Relaxed structures from a DFT study of the aqueous oxidation of the Si-As bond of SiH2(OH)-AsH2 (a cluster model of arsenic-doped silicon) by HO2⁻; 3 further explicit waters, multistep oxidation

They can include metastable forms and fragments. Learned potentials proposed many of the starting structures.

The reactants' complex (1 As, 12 H, 6 O and 1 Si atoms, charge -1, singlet), relaxed in B3LYP-D4 in a continuum of water:
20
pbc="F F F"
O -0.732 -0.691 0.309
Si 0.468 -0.979 1.35
As 2.484 0.121 0.665
O -2.022 1.544 0.423
O -1.007 2.44 0.932
O -0.09 0.106 -2.128
O -2.38 -2.631 -0.453
O 0.648 2.567 -1.223
H -1.538 0.645 0.413
H 0.729 -2.443 1.506
H 0.185 -0.456 2.722
H 3.341 -0.605 1.701
H 2.794 -0.896 -0.43
H -0.405 2.558 0.147
H 0.658 -0.427 -2.436
H -0.318 -0.26 -1.22
H -1.766 -1.907 -0.136
H -2.982 -2.784 0.289
H 1.51 2.412 -0.803
H 0.422 1.687 -1.625

The products' complex (1 As, 12 H, 6 O and 1 Si atoms, charge -1, singlet), relaxed in B3LYP-D4 in a continuum of water:
20
pbc="F F F"
O 0.186 -1.554 -0.177
Si 1.254 -1.083 0.912
As -0.361 0.782 2.896
O 0.899 0.402 1.601
O 0.692 -0.832 -2.65
O -0.938 1.358 -2.129
O -2.148 -0.325 -0.268
O 0.833 2.491 -0.257
H -1.27 -0.815 -0.182
H 1.373 -2.044 2.051
H 2.61 -0.871 0.324
H 0.358 0.056 4.04
H -1.263 -0.432 2.641
H 0.509 -1.157 -1.709
H -0.346 0.644 -2.464
H -1.492 0.874 -1.472
H -2.285 0.086 0.599
H 0.301 -1.499 -3.233
H 0.212 2.142 -0.936
H 0.876 1.776 0.415

An intermediate (1 As, 12 H, 6 O and 1 Si atoms, charge -1, singlet), relaxed in B3LYP-D4 in a continuum of water:
20
pbc="F F F"
O 1.33 0.068 -0.254
Si 1.05 -1.259 0.775
As 3.35 -1.102 1.901
O -0.671 -1.398 0.211
O -0.833 -1.791 -1.182
O -0.388 0.671 -2.278
O -2.397 2.216 -1.141
O -2.622 0.345 0.823
H 2.234 0.41 -0.2
H 1.402 -2.614 0.263
H 0.419 -1.066 2.118
H 4.216 -0.873 0.659
H 3.335 0.386 2.26
H -0.774 -0.923 -1.663
H 0.307 0.638 -1.58
H -1.078 1.279 -1.921
H -2.05 3.04 -0.765
H -2.504 1.604 -0.368
H -1.884 -0.294 0.622
H -2.443 0.661 1.721
